Relaxed structures from a DFT study of one HF molecule in amorphous silicon oxycarbide with 9% C and no H (modelled as Si42C10O64)

They can include metastable forms, forms that only their symmetry keeps from distorting, and reference structures, such as a clean host or a free molecule. Many lattices were held, and may come from another functional. Learned potentials proposed many of the starting structures, and made any amorphous part.

A cell of the film with one added HF (10 C, 1 F, 1 H, 64 O and 42 Si atoms), relaxed in r2SCAN+rVV10:
118
Lattice="11.4653 -0.0098 0.0348 -0.0104 11.7536 -0.1837 0.0364 -0.1831 11.8966" pbc="T T T"
Si 0.877 6.28 -0.059
Si 11.279 8.885 -0.091
O 1.088 7.888 -0.015
Si 8.139 8.605 0.121
O 3.362 0.626 0.284
Si 2.556 3.967 0.333
Si 5.317 9.479 0.256
O 0.197 10.343 0.425
O 9.267 5.432 0.535
Si 5.586 3.951 0.599
O 1.134 3.347 0.829
Si 8.722 3.966 0.96
C 9.803 8.265 0.96
O 3.922 9.245 1.103
C 6.923 9.511 1.214
Si 9.995 6.48 1.543
C 3.901 3.943 1.601
C 7.886 1.164 1.681
C 0.282 5.893 1.676
Si 3.151 0.213 1.849
C 7.035 4.087 1.79
O 4.128 6.795 1.939
Si 0.375 10.897 1.92
O 11.178 0.603 2.035
Si 0.172 3.974 2.002
Si 7.502 11.178 2.007
C 9.947 3.251 2.131
O 1.961 10.986 2.144
O 9.088 10.817 2.202
O 4.569 11.429 2.192
Si 9.8 1.381 2.379
Si 3.761 8.306 2.419
O 6.799 6.869 2.489
Si 9.643 9.318 2.522
O 2.856 1.559 2.654
Si 6.975 2.481 2.746
Si 6.873 8.465 2.734
Si 3.905 5.416 2.754
O 2.164 8.123 2.871
Si 3.92 2.699 3.025
O 9.36 6.222 3.033
O 11.15 9.789 2.997
Si 6.742 5.381 3.138
Si 1.241 6.734 3.129
O 5.439 2.137 3.203
O 0.849 3.565 3.446
O 8.393 8.731 3.425
C 5.246 8.97 3.537
O 6.74 11.295 3.483
O 5.225 5.023 3.6
Si 5.179 10.8 3.553
Si 9.445 3.155 3.953
C 2.503 5.686 3.981
O 9.899 1.57 4.055
O 7.819 2.918 4.085
O 0.052 6.793 4.278
O 3.254 3.143 4.499
Si 10.086 6.031 4.486
Si 1.881 4.076 4.58
O 7.426 5.455 4.612
O 10.037 4.408 4.806
O 4.19 11.259 4.751
O 4.605 6.998 5.122
Si 5.486 8.313 5.245
Si 3.098 6.618 5.467
H 3.076 1.87 5.709
O 9.337 6.766 5.701
O 6.951 7.816 5.723
Si 7.755 6.418 5.867
O 2.167 7.914 5.881
O 1.15 4.117 6.039
Si 4.124 10.716 6.285
F 2.712 1.293 6.369
O 4.952 9.314 6.368
O 3.404 5.775 6.831
O 2.681 10.315 6.9
O 7.518 5.627 7.241
Si 2.007 8.868 7.221
O 5.073 -0.023 7.258
Si 0.911 4.469 7.616
O 0.485 9.174 7.691
O 1.275 6.015 8.037
O 10.849 4.559 8.202
Si 2.848 6.376 8.242
O 2.858 7.998 8.362
O 1.919 3.509 8.463
O 10.308 7.311 8.514
O 9.507 10.061 8.611
Si 5.824 0.061 8.654
O 6.655 1.444 8.694
Si 10.682 8.885 8.718
O 4.594 3.078 8.844
Si 7.479 5.362 8.832
O 6.895 10.636 8.78
Si 10.443 5.827 9.21
O 7.026 3.885 9.251
Si 3.247 3.78 9.361
O 3.481 5.421 9.378
O 6.384 6.407 9.418
Si 6.021 2.678 9.532
O 8.903 5.522 9.565
Si 8.283 10.536 9.635
O 4.583 0.218 9.712
O 11.111 8.972 10.255
O 11.376 5.803 10.582
O 8.277 9.282 10.655
O 8.323 0.171 10.753
O 3.048 3.111 10.83
Si 6.1 6.603 10.997
O 5.254 7.99 11.154
Si 4.779 0.478 11.301
C 5.927 2.07 11.375
O 5.453 10.778 11.495
O 8.646 2.772 11.558
O 5.563 5.157 11.576
Si 7.743 1.403 11.727
O 7.513 6.978 11.7
O 2.322 5.332 11.753

A cell of the film with one added HF (10 C, 1 F, 1 H, 64 O and 42 Si atoms), relaxed in r2SCAN+rVV10:
118
Lattice="11.471 -0.129 0.153 -0.1281 11.8684 0.2918 0.1527 0.2932 11.757" pbc="T T T"
Si 3.9 5.397 0.276
O 10.367 4.994 0.42
O 3.348 6.892 0.433
O 7.371 7.13 0.359
Si 11.158 6.37 0.536
O 10.117 7.513 1.071
Si 3.743 8.253 1.206
O 6.777 0.257 1.383
O 8.4 3.706 1.42
O 0.854 6.312 1.472
O 4.147 4.665 1.715
O 5.29 8.072 1.74
Si 6.774 7.361 1.857
O 2.549 8.273 2.342
Si 8.249 4.662 2.745
Si 1.313 7.218 2.717
Si 9.705 7.346 2.656
C 6.645 5.71 2.783
O 9.487 5.722 2.866
Si 5.091 4.763 3.055
C 8.039 8.033 3.221
Si 6.83 11.731 3.247
O 8.248 10.918 3.389
C 11.29 7.964 3.55
O 0.027 11.431 3.515
O 5.515 3.314 3.644
O 5.621 10.626 3.593
O 1.79 6.051 3.747
O 8.452 3.583 3.935
Si 0.026 9.879 4.034
O 10.284 1.522 4.146
Si 6.855 6.867 4.215
O 4.268 5.492 4.278
Si 8.384 9.546 4.296
Si 0.082 0.694 4.428
C 7.158 1.109 4.474
O 5.624 7.937 4.465
Si 8.816 2.154 4.607
O 1.587 1.252 4.744
O 4.221 1.337 4.682
Si 5.592 9.545 4.836
Si 5.578 2.234 4.861
Si 2.951 6.201 4.85
O 1.453 9.896 4.913
O 3.026 7.801 5.115
C 9.975 9.471 5.219
Si 10.674 7.7 5.338
O 7.12 5.917 5.513
O 9.684 6.422 5.615
Si 2.924 1.253 5.67
C 7.149 9.822 5.709
Si 1.979 8.752 5.935
O 4.431 9.939 5.9
O 9.155 2.563 6.139
Si 7.186 11.64 6.137
O 2.455 5.596 6.274
O 11.119 11.726 6.314
O 5.365 2.99 6.375
Si 8.357 6.118 6.535
C 0.495 7.841 6.494
O 2.857 2.563 6.643
Si 9.911 10.685 6.61
O 6.098 0.103 6.848
O 8.658 11.704 6.832
O 3.243 11.988 7.091
Si 1.272 6.27 7.159
O 8.064 7.565 7.202
Si 7.062 8.803 7.28
O 11.507 5.097 7.389
O 5.515 8.211 7.443
O 2.732 9.007 7.372
Si 4.313 9.324 7.451
Si 4.161 2.905 7.572
Si 8.989 2.959 7.664
C 8.683 4.836 7.844
O 10.095 9.752 7.912
Si 4.616 11.965 8.041
Si 11.008 8.437 8.095
O 7.748 2.087 8.243
Si 10.298 5.531 8.398
O 10.315 2.582 8.576
O 3.546 4.007 8.636
O 1.844 6.664 8.643
O 10.194 7.127 8.643
O 7.353 9.667 8.645
C 4.831 1.595 8.78
C 4.638 10.382 8.982
O 0.547 9.032 9.082
Si 6.5 2.301 9.261
O 6.314 3.94 9.252
Si 7.579 4.965 9.342
O 7.194 6.518 9.546
O 1.187 3.32 9.691
Si 1.491 7.873 9.687
Si 11.064 3.272 9.843
O 10.759 4.859 9.771
Si 6.245 9.944 9.81
Si 2.726 3.729 10.03
O 2.743 8.735 10.145
Si 3.891 1.084 10.353
Si 3.433 10.161 10.433
O 5.853 8.518 10.508
O 2.743 11.662 10.457
O 7.015 1.77 10.718
O 8.333 4.529 10.697
O 0.615 7.193 10.823
O 3.182 2.42 10.868
Si 6.503 7.1 10.878
O 6.747 10.979 10.974
O 2.996 4.941 11.064
O 10.283 2.874 11.256
O 5.5 5.914 11.334
O 4.909 0.589 11.506
H 9.687 1.304 11.52
F 9.329 0.432 11.645
Si 6.527 0.462 11.566
Si 9.418 4.186 11.829
O 3.876 9.857 12.001

A cell of the film with one added HF (10 C, 1 F, 1 H, 64 O and 42 Si atoms), relaxed in r2SCAN+rVV10:
118
Lattice="11.471 -0.129 0.153 -0.1281 11.8684 0.2918 0.1527 0.2932 11.757" pbc="T T T"
Si 3.904 5.394 0.272
O 10.305 5.041 0.407
O 3.336 6.883 0.441
O 7.373 7.1 0.387
Si 11.149 6.371 0.528
O 10.11 7.547 1.066
Si 3.735 8.248 1.203
O 6.814 0.242 1.365
O 8.404 3.699 1.431
O 0.822 6.314 1.48
O 4.156 4.662 1.711
O 5.28 8.062 1.743
Si 6.76 7.349 1.872
O 2.534 8.277 2.332
Si 8.252 4.662 2.746
Si 1.304 7.22 2.718
Si 9.697 7.353 2.673
C 6.644 5.705 2.8
O 9.488 5.731 2.851
Si 5.089 4.76 3.058
C 8.034 8.035 3.227
Si 6.838 11.733 3.244
O 8.255 10.917 3.381
O 0.026 11.434 3.517
O 5.511 3.31 3.646
C 11.284 7.969 3.551
O 5.624 10.632 3.585
O 1.788 6.051 3.739
O 8.462 3.597 3.949
Si 0.025 9.884 4.041
O 10.29 1.53 4.147
Si 6.85 6.865 4.229
O 4.261 5.49 4.277
Si 8.384 9.549 4.3
Si 0.084 0.7 4.43
C 7.163 1.112 4.469
O 5.62 7.941 4.463
Si 8.823 2.162 4.613
O 1.592 1.251 4.745
O 4.226 1.329 4.687
Si 2.945 6.202 4.847
Si 5.591 9.55 4.831
Si 5.58 2.23 4.863
O 1.452 9.899 4.916
O 3.018 7.803 5.105
C 9.974 9.475 5.222
Si 10.669 7.705 5.347
O 7.111 5.925 5.531
O 9.675 6.427 5.611
Si 2.928 1.25 5.674
C 7.148 9.827 5.702
Si 1.976 8.751 5.937
O 4.432 9.94 5.897
O 9.157 2.558 6.147
Si 7.187 11.644 6.136
O 2.449 5.601 6.272
O 11.12 11.731 6.314
O 5.372 2.985 6.377
Si 8.356 6.121 6.547
C 0.49 7.847 6.499
O 2.865 2.561 6.646
Si 9.912 10.691 6.614
O 6.094 0.109 6.841
O 8.658 11.709 6.829
O 3.243 11.984 7.096
Si 1.263 6.27 7.157
O 8.071 7.573 7.208
Si 7.066 8.809 7.275
O 11.499 5.098 7.375
O 5.522 8.209 7.436
O 2.74 8.997 7.37
Si 4.319 9.32 7.448
Si 4.169 2.902 7.575
Si 8.994 2.956 7.674
C 8.684 4.833 7.847
O 10.095 9.762 7.913
Si 4.618 11.96 8.044
Si 10.998 8.444 8.109
O 7.75 2.081 8.248
Si 10.301 5.528 8.399
O 10.313 2.589 8.59
O 3.561 4.01 8.633
O 1.834 6.656 8.645
O 10.197 7.124 8.641
O 7.349 9.697 8.622
C 4.833 1.588 8.786
C 4.647 10.374 8.982
O 0.561 9.04 9.074
Si 6.504 2.296 9.266
O 6.313 3.933 9.255
Si 7.586 4.95 9.35
O 7.217 6.507 9.559
O 1.192 3.334 9.66
Si 1.493 7.875 9.68
O 10.772 4.869 9.769
Si 6.264 9.945 9.81
Si 11.065 3.275 9.865
Si 2.722 3.735 10.017
O 2.754 8.722 10.141
Si 3.873 1.084 10.351
Si 3.44 10.152 10.425
O 5.886 8.52 10.513
O 2.744 11.65 10.453
O 7.014 1.753 10.724
O 8.331 4.484 10.697
O 0.609 7.222 10.829
F 9.213 9.166 10.798
O 3.162 2.42 10.858
Si 6.525 7.098 10.883
O 6.726 10.995 10.98
O 3.001 4.94 11.059
O 10.331 2.897 11.283
O 5.501 5.925 11.33
O 4.873 0.609 11.536
Si 6.48 0.466 11.571
H 9.521 8.716 11.577
Si 9.423 4.157 11.832
O 3.882 9.85 11.995

A cell of the film with one added HF (10 C, 1 F, 1 H, 64 O and 42 Si atoms), relaxed in r2SCAN+rVV10:
118
Lattice="11.471 -0.129 0.153 -0.1281 11.8684 0.2918 0.1527 0.2932 11.757" pbc="T T T"
Si 3.908 5.405 0.283
O 10.332 5.029 0.417
O 3.354 6.901 0.432
O 7.374 7.156 0.366
Si 11.147 6.381 0.536
O 10.122 7.54 1.079
Si 3.741 8.261 1.208
O 6.792 0.23 1.366
O 8.419 3.701 1.425
O 0.846 6.322 1.472
O 4.143 4.674 1.724
O 5.288 8.091 1.741
Si 6.772 7.372 1.864
O 2.544 8.282 2.339
Si 8.258 4.664 2.737
Si 1.309 7.223 2.717
Si 9.705 7.354 2.66
C 6.647 5.716 2.784
O 9.489 5.732 2.87
Si 5.093 4.771 3.059
C 8.039 8.039 3.227
Si 6.831 11.729 3.248
O 8.25 10.918 3.386
O 0.028 11.435 3.525
O 5.513 3.317 3.642
C 11.29 7.97 3.557
O 5.619 10.629 3.593
O 1.797 6.058 3.742
O 8.45 3.593 3.94
Si 0.026 9.882 4.043
O 10.284 1.527 4.156
Si 6.858 6.869 4.22
O 4.272 5.496 4.286
Si 8.386 9.547 4.302
Si 0.08 0.698 4.439
C 7.158 1.11 4.469
O 5.624 7.941 4.467
Si 8.816 2.164 4.609
O 4.222 1.339 4.688
O 1.586 1.258 4.754
Si 5.591 9.547 4.837
Si 5.58 2.237 4.858
Si 2.951 6.205 4.852
O 1.453 9.9 4.92
O 3.026 7.804 5.123
C 9.975 9.475 5.226
Si 10.67 7.702 5.343
O 7.117 5.926 5.523
O 9.676 6.429 5.621
Si 2.924 1.263 5.675
C 7.148 9.825 5.71
Si 1.973 8.752 5.94
O 4.431 9.946 5.902
O 9.138 2.563 6.143
Si 7.189 11.644 6.138
O 2.451 5.596 6.273
O 11.121 11.725 6.324
O 5.378 2.992 6.372
Si 8.355 6.118 6.549
C 0.491 7.841 6.498
O 2.868 2.574 6.647
Si 9.912 10.686 6.621
O 6.099 0.104 6.849
O 8.657 11.704 6.836
O 3.24 11.995 7.098
Si 1.265 6.265 7.158
O 8.061 7.567 7.217
Si 7.062 8.807 7.283
O 11.501 5.096 7.383
O 2.728 9.016 7.375
O 5.512 8.223 7.45
Si 4.308 9.331 7.451
Si 4.176 2.92 7.568
Si 8.994 2.954 7.674
C 8.68 4.832 7.85
O 10.083 9.742 7.917
Si 4.618 11.972 8.039
Si 10.999 8.427 8.1
O 7.749 2.078 8.25
Si 10.302 5.508 8.414
O 10.315 2.58 8.57
O 3.587 4.03 8.63
O 1.843 6.664 8.64
O 7.346 9.677 8.65
O 10.201 7.113 8.652
C 4.833 1.599 8.778
C 4.63 10.393 8.991
O 0.544 9.035 9.08
Si 6.508 2.297 9.268
O 6.317 3.932 9.268
Si 7.591 4.952 9.36
O 1.21 3.392 9.631
O 7.209 6.509 9.565
Si 1.483 7.87 9.684
O 10.754 4.825 9.774
Si 6.235 9.937 9.813
F 0.307 0.74 9.893
Si 11.078 3.221 9.862
H 1.162 0.339 9.991
Si 2.731 3.761 10.006
O 2.734 8.738 10.142
Si 3.88 1.107 10.334
Si 3.425 10.158 10.429
O 2.701 11.673 10.446
O 5.845 8.509 10.502
O 7.006 1.735 10.723
O 8.332 4.492 10.709
O 3.156 2.43 10.844
O 0.614 7.202 10.826
Si 6.514 7.099 10.887
O 6.733 10.967 10.992
O 3.019 4.951 11.06
O 10.332 2.878 11.284
O 5.516 5.918 11.357
O 4.864 0.578 11.503
Si 6.477 0.448 11.569
Si 9.446 4.156 11.826
O 3.862 9.869 11.999

A cell of the film with one added HF (10 C, 1 F, 1 H, 64 O and 42 Si atoms), relaxed in r2SCAN+rVV10:
118
Lattice="11.471 -0.129 0.153 -0.1281 11.8684 0.2918 0.1527 0.2932 11.757" pbc="T T T"
Si 3.901 5.4 0.278
O 10.312 5.026 0.423
O 3.345 6.894 0.43
O 7.382 7.139 0.363
Si 11.166 6.349 0.537
F 0.417 9.614 0.582
H 11.105 8.942 0.759
O 10.149 7.55 1.071
Si 3.738 8.254 1.207
O 6.815 0.234 1.364
O 8.399 3.693 1.431
O 0.846 6.3 1.485
O 4.144 4.669 1.719
O 5.292 8.075 1.732
Si 6.772 7.363 1.858
O 2.571 8.249 2.365
Si 8.249 4.662 2.742
Si 1.318 7.217 2.722
Si 9.707 7.35 2.671
C 6.646 5.713 2.785
O 9.488 5.73 2.844
Si 5.09 4.767 3.057
C 8.042 8.038 3.221
Si 6.838 11.733 3.247
O 8.257 10.919 3.387
O 0.026 11.437 3.519
O 5.519 3.319 3.646
C 11.29 7.963 3.554
O 5.626 10.633 3.59
O 1.781 6.051 3.76
O 8.462 3.6 3.948
Si 0.032 9.883 4.026
O 10.29 1.532 4.151
Si 6.855 6.87 4.217
O 4.267 5.494 4.28
Si 8.388 9.549 4.303
Si 0.085 0.699 4.431
C 7.164 1.114 4.471
O 5.626 7.945 4.46
Si 8.824 2.165 4.613
O 1.592 1.255 4.747
O 4.226 1.339 4.684
Si 5.592 9.551 4.835
Si 5.582 2.238 4.863
Si 2.949 6.2 4.856
O 1.457 9.894 4.905
O 3.031 7.798 5.125
C 9.98 9.475 5.219
Si 10.674 7.704 5.343
O 7.117 5.925 5.518
O 9.677 6.43 5.615
Si 2.929 1.258 5.671
C 7.15 9.827 5.709
Si 1.979 8.754 5.934
O 4.432 9.944 5.899
O 9.155 2.561 6.147
Si 7.189 11.645 6.14
O 2.456 5.593 6.28
O 11.123 11.731 6.318
O 5.374 2.99 6.378
Si 8.354 6.121 6.543
C 0.496 7.845 6.496
O 2.866 2.568 6.645
Si 9.917 10.688 6.612
O 8.66 11.704 6.834
O 6.099 0.105 6.85
O 3.246 11.991 7.092
Si 1.27 6.269 7.16
O 8.059 7.569 7.209
Si 7.06 8.808 7.283
O 11.5 5.103 7.38
O 5.512 8.219 7.443
O 2.727 9.019 7.37
Si 4.309 9.33 7.452
Si 4.169 2.908 7.575
Si 8.995 2.959 7.674
C 8.681 4.836 7.848
O 10.099 9.756 7.914
Si 4.616 11.966 8.045
Si 11.01 8.437 8.097
O 7.752 2.083 8.249
Si 10.299 5.53 8.4
O 10.316 2.593 8.587
O 3.561 4.015 8.635
O 1.84 6.664 8.644
O 10.19 7.13 8.637
O 7.348 9.674 8.65
C 4.832 1.594 8.786
C 4.63 10.384 8.987
O 0.54 9.027 9.095
Si 6.505 2.293 9.267
O 6.315 3.93 9.264
Si 7.584 4.953 9.353
O 7.205 6.508 9.559
O 1.193 3.341 9.667
Si 1.491 7.871 9.693
O 10.766 4.871 9.771
Si 6.23 9.939 9.812
Si 11.065 3.278 9.865
Si 2.725 3.741 10.02
O 2.753 8.725 10.134
Si 3.87 1.089 10.351
Si 3.413 10.161 10.439
O 5.856 8.51 10.508
O 2.732 11.665 10.451
O 7.02 1.736 10.719
O 8.331 4.497 10.703
O 0.619 7.181 10.827
O 3.172 2.43 10.862
Si 6.511 7.097 10.885
O 6.733 10.972 10.988
O 3.002 4.948 11.06
O 10.324 2.892 11.277
O 5.509 5.915 11.35
O 4.875 0.6 11.527
Si 6.48 0.454 11.57
Si 9.422 4.153 11.834
O 3.874 9.857 12.001

A cell of the film with one added HF (10 C, 1 F, 1 H, 64 O and 42 Si atoms), relaxed in r2SCAN+rVV10:
118
Lattice="11.471 -0.129 0.153 -0.1281 11.8684 0.2918 0.1527 0.2932 11.757" pbc="T T T"
Si 3.904 5.377 0.304
O 7.376 7.117 0.402
O 10.318 5.009 0.458
O 3.35 6.872 0.462
Si 11.142 6.36 0.568
O 10.119 7.518 1.113
Si 3.743 8.234 1.236
O 6.814 0.212 1.39
O 8.398 3.677 1.466
O 0.844 6.297 1.498
O 4.143 4.646 1.746
O 5.288 8.051 1.776
Si 6.772 7.34 1.898
O 2.543 8.26 2.364
Si 1.31 7.199 2.742
Si 9.704 7.327 2.694
Si 8.252 4.64 2.782
C 6.643 5.688 2.822
O 9.484 5.706 2.903
Si 5.088 4.742 3.087
C 8.038 8.011 3.261
Si 6.844 11.705 3.272
O 8.26 10.889 3.412
O 0.011 11.395 3.531
C 11.29 7.939 3.588
O 5.631 10.605 3.615
O 5.509 3.286 3.666
O 1.804 6.04 3.765
O 8.454 3.57 3.982
Si 0.026 9.851 4.064
O 10.283 1.484 4.16
O 4.266 5.458 4.321
Si 6.855 6.843 4.254
Si 8.39 9.521 4.333
Si 0.09 0.669 4.44
C 7.174 1.087 4.495
O 5.624 7.917 4.501
Si 8.836 2.138 4.639
O 1.643 1.115 4.725
O 4.259 1.274 4.698
Si 5.595 2.201 4.876
Si 2.948 6.178 4.881
Si 5.598 9.526 4.863
O 1.456 9.873 4.937
O 3.031 7.775 5.162
F 0.64 3.553 5.26
C 9.979 9.448 5.258
Si 10.676 7.676 5.376
O 7.12 5.897 5.554
Si 2.954 1.173 5.662
O 9.685 6.401 5.656
C 7.152 9.805 5.739
H 1.34 3.439 5.883
O 4.437 9.924 5.926
Si 1.98 8.735 5.967
O 9.153 2.529 6.176
Si 7.197 11.622 6.165
O 2.445 5.571 6.308
O 11.125 11.717 6.336
O 5.35 2.954 6.39
C 0.497 7.831 6.533
O 2.841 2.522 6.614
Si 8.359 6.097 6.575
Si 9.922 10.673 6.64
O 8.664 11.683 6.865
O 3.264 11.96 7.126
Si 1.272 6.266 7.201
O 8.064 7.547 7.237
O 5.985 11.954 7.175
O 0.04 5.229 7.304
Si 7.066 8.786 7.311
O 2.733 9.004 7.402
O 5.518 8.197 7.474
Si 4.316 9.308 7.477
Si 4.147 2.869 7.578
Si 8.999 2.943 7.698
C 8.684 4.818 7.884
O 10.107 9.75 7.949
Si 11.01 8.427 8.132
Si 4.635 11.94 8.078
O 7.747 2.075 8.274
Si 10.294 5.525 8.45
O 10.314 2.574 8.62
O 3.521 3.973 8.627
O 1.863 6.659 8.677
O 10.188 7.125 8.681
O 7.357 9.649 8.68
C 4.824 1.576 8.805
C 4.644 10.36 9.017
O 0.552 9.02 9.119
Si 6.5 2.283 9.289
O 6.305 3.919 9.291
Si 7.583 4.933 9.387
O 7.21 6.491 9.593
O 1.179 3.326 9.697
Si 1.49 7.858 9.726
O 10.747 4.854 9.82
Si 6.244 9.914 9.843
Si 11.05 3.262 9.903
Si 2.714 3.72 10.039
O 2.744 8.718 10.184
Si 3.87 1.069 10.373
O 5.859 8.489 10.54
Si 3.435 10.141 10.464
O 2.736 11.638 10.479
O 7.013 1.717 10.739
O 8.322 4.473 10.741
O 3.163 2.407 10.878
Si 6.515 7.075 10.919
O 0.607 7.179 10.855
O 6.737 10.953 11.015
O 3.016 4.927 11.07
O 10.315 2.872 11.315
O 5.511 5.893 11.377
O 4.875 0.582 11.547
Si 6.482 0.435 11.595
Si 9.422 4.143 11.872
O 3.886 9.84 12.031

A cell of the film with one added HF (10 C, 1 F, 1 H, 64 O and 42 Si atoms), relaxed in r2SCAN+rVV10:
118
Lattice="11.471 -0.129 0.153 -0.1281 11.8684 0.2918 0.1527 0.2932 11.757" pbc="T T T"
Si 3.924 5.406 0.276
O 10.305 5.048 0.416
O 3.357 6.894 0.437
O 7.387 7.167 0.354
Si 11.139 6.393 0.524
O 10.123 7.557 1.069
Si 3.746 8.261 1.2
O 6.805 0.249 1.349
O 8.394 3.714 1.427
O 0.838 6.326 1.458
O 4.156 4.668 1.712
O 5.295 8.091 1.733
Si 6.779 7.382 1.85
O 2.545 8.285 2.329
Si 9.707 7.367 2.65
Si 8.253 4.681 2.739
Si 1.309 7.226 2.701
C 6.648 5.732 2.774
O 9.487 5.746 2.861
Si 5.099 4.782 3.05
C 8.041 8.054 3.215
Si 6.836 11.745 3.231
O 8.255 10.934 3.374
C 11.292 7.974 3.547
O 0.023 11.434 3.491
O 5.535 3.336 3.635
O 5.624 10.647 3.576
O 1.794 6.056 3.723
O 8.456 3.613 3.943
Si 0.028 9.886 4.027
O 10.287 1.544 4.121
Si 6.855 6.887 4.205
O 4.268 5.497 4.275
Si 8.388 9.562 4.289
Si 0.078 0.704 4.396
O 5.622 7.956 4.448
C 7.163 1.125 4.459
O 4.22 1.363 4.638
Si 8.824 2.178 4.599
O 1.592 1.251 4.711
Si 5.582 2.247 4.84
Si 2.944 6.204 4.837
Si 5.594 9.562 4.818
O 1.455 9.909 4.904
O 3.021 7.802 5.106
C 9.976 9.484 5.214
Si 10.669 7.71 5.332
O 7.107 5.939 5.506
Si 2.935 1.233 5.625
O 9.674 6.435 5.608
C 7.148 9.842 5.695
Si 1.976 8.758 5.923
O 4.43 9.944 5.88
O 9.163 2.569 6.135
Si 7.192 11.656 6.126
O 2.433 5.593 6.255
O 11.116 11.747 6.281
O 5.33 2.99 6.355
Si 8.344 6.135 6.529
C 0.493 7.852 6.484
O 2.82 2.525 6.648
Si 9.919 10.705 6.602
O 6.108 0.119 6.841
O 8.661 11.718 6.822
O 3.278 11.979 7.037
Si 1.259 6.275 7.148
O 8.061 7.587 7.189
Si 7.062 8.823 7.267
O 11.487 5.112 7.384
O 5.518 8.224 7.427
O 2.732 9.013 7.357
Si 4.311 9.33 7.432
Si 4.15 2.898 7.564
H 1.46 1.816 7.737
Si 8.982 2.981 7.658
C 8.66 4.853 7.832
O 10.11 9.781 7.906
Si 4.62 11.966 8.026
Si 11.012 8.456 8.085
O 7.733 2.105 8.224
F 1.161 1.115 8.293
Si 10.275 5.555 8.388
O 10.298 2.634 8.579
O 3.535 4.011 8.604
O 1.843 6.664 8.628
O 10.181 7.156 8.618
O 7.351 9.689 8.636
C 4.816 1.594 8.771
C 4.633 10.384 8.965
O 0.555 9.037 9.074
Si 6.491 2.308 9.25
O 6.295 3.945 9.247
Si 7.569 4.965 9.344
O 7.204 6.525 9.546
O 1.167 3.47 9.665
Si 1.49 7.871 9.676
O 10.704 4.905 9.771
Si 6.233 9.951 9.796
Si 11.04 3.317 9.862
Si 2.713 3.764 10.008
O 2.752 8.719 10.134
Si 3.843 1.088 10.333
Si 3.43 10.151 10.419
O 5.858 8.525 10.495
O 2.737 11.641 10.46
O 7.009 1.751 10.699
O 8.3 4.506 10.703
O 3.112 2.42 10.82
O 0.609 7.199 10.812
Si 6.522 7.116 10.876
O 3.043 4.952 11.047
O 6.713 10.994 10.971
O 10.309 2.916 11.272
O 5.529 5.931 11.351
O 4.859 0.638 11.518
Si 6.464 0.476 11.556
Si 9.41 4.182 11.827
O 3.886 9.857 11.986

A cell of the film with one added HF (10 C, 1 F, 1 H, 64 O and 42 Si atoms), relaxed in r2SCAN+rVV10:
118
Lattice="11.7218 -0.2661 -0.0354 -0.2665 11.6506 -0.3247 -0.0356 -0.3248 11.7668" pbc="T T T"
Si 9.33 10.241 -0.113
O 9.833 6.563 0.362
O 7.296 6.4 0.929
Si 1.522 8.696 0.973
O 10.374 2.271 1.132
Si 9.045 3.206 1.11
O 1.52 10.262 1.369
Si 1.787 0.202 1.517
Si 6.522 1.495 1.497
O 2.942 8.055 1.516
O 9.214 10.097 1.502
Si 8.808 6.288 1.625
O 0.252 8.033 1.732
O 7.816 2.379 1.755
O 6.819 0.005 2.002
O 0.517 0.941 2.179
O 3.071 0.892 2.168
Si 11.264 1.895 2.407
C 9.208 4.596 2.408
O 5.327 2.072 2.476
O 0.182 3.612 2.886
H 5.795 3.651 2.86
F 6.184 4.524 2.928
C 9.241 7.556 2.905
Si 8.666 9.412 2.881
Si 11.115 7.477 3.048
O 7.033 9.645 3.042
Si 3.31 8.029 3.101
Si 6.216 11.051 3.153
Si 4.197 1.154 3.271
O 4.601 11.35 3.301
Si 10.875 4.492 3.431
O 10.179 1.421 3.515
O 11.528 5.968 3.544
O 4.767 8.48 3.659
O 2.38 9.14 3.742
O 2.962 6.59 3.751
O 6.839 7.094 3.919
Si 8.439 4.025 4.146
O 9.233 10.3 4.126
O -0.162 8.828 4.197
O 1.141 11.238 4.285
O 7.601 2.643 4.363
Si 8.36 6.869 4.449
O 3.686 2.032 4.538
Si 1.165 9.643 4.606
O 7.014 0.172 4.805
Si 5.704 7.817 4.81
Si 10.434 1.998 5.023
C 10.138 3.781 4.982
O 0.28 1.889 5.33
O 2.806 4.543 5.277
Si 3.116 6.138 5.314
O 5.306 3.901 5.414
Si 7.578 1.499 5.528
C 7.992 5.3 5.481
O 8.977 7.946 5.482
Si 3.806 3.291 5.572
Si 9.392 10.918 5.621
Si 0.751 0.429 5.812
C 4.846 6.625 5.904
O 6.52 8.752 5.915
O 10.973 10.877 5.969
C 9.269 1.069 6.125
Si 6.083 5.189 6.085
O 1.464 9.481 6.176
O 2.048 6.943 6.28
Si 9.541 4.55 6.56
Si 8.016 8.598 6.599
O 6.675 2.062 6.769
O 8.595 10.088 6.794
O 1.709 0.614 7.08
O 3.473 2.838 7.088
Si 2.027 8.349 7.155
O 10.838 5.261 7.359
O 3.598 8.644 7.532
Si 4.587 7.361 7.608
Si 9.663 1.652 7.838
O 8.212 7.491 7.786
C 6.253 4.873 7.924
Si 7.028 3.152 7.953
C 8.882 3.376 7.955
O 1.321 4.087 8.033
O 11.294 1.558 8.052
Si 2.648 3.226 8.44
O 3.768 6.21 8.441
Si 0.949 1.002 8.455
O 5.932 7.543 8.516
O 1.117 8.427 8.485
Si 0.129 5.023 8.61
Si 7.201 6.44 8.557
O 9.028 0.753 9.049
O 0.42 11.298 8.985
Si 4.753 5.124 9.136
O 2.024 1.947 9.215
O 6.445 2.452 9.315
O 3.756 3.883 9.439
O 0.992 6.104 9.439
Si 9.2 4.043 9.701
O 10.832 4.183 9.733
Si 0.614 7.622 9.794
O 10.718 7.372 9.9
C 8.183 5.763 10.017
O 5.388 5.807 10.506
Si 9.431 0.979 10.625
O 11.05 0.914 10.746
Si 9.382 7.025 10.748
Si 0.273 -0.131 10.858
Si 6.87 2.513 10.867
C 8.717 2.697 11.003
O 8.717 8.509 11.044
O 1.347 8.139 11.143
O 10.867 10.051 11.188
Si 6.781 5.415 11.28
O 8.859 -0.346 11.447
O 6.404 3.868 11.623
O 1.627 0.144 11.692
O 6.17 1.282 11.677
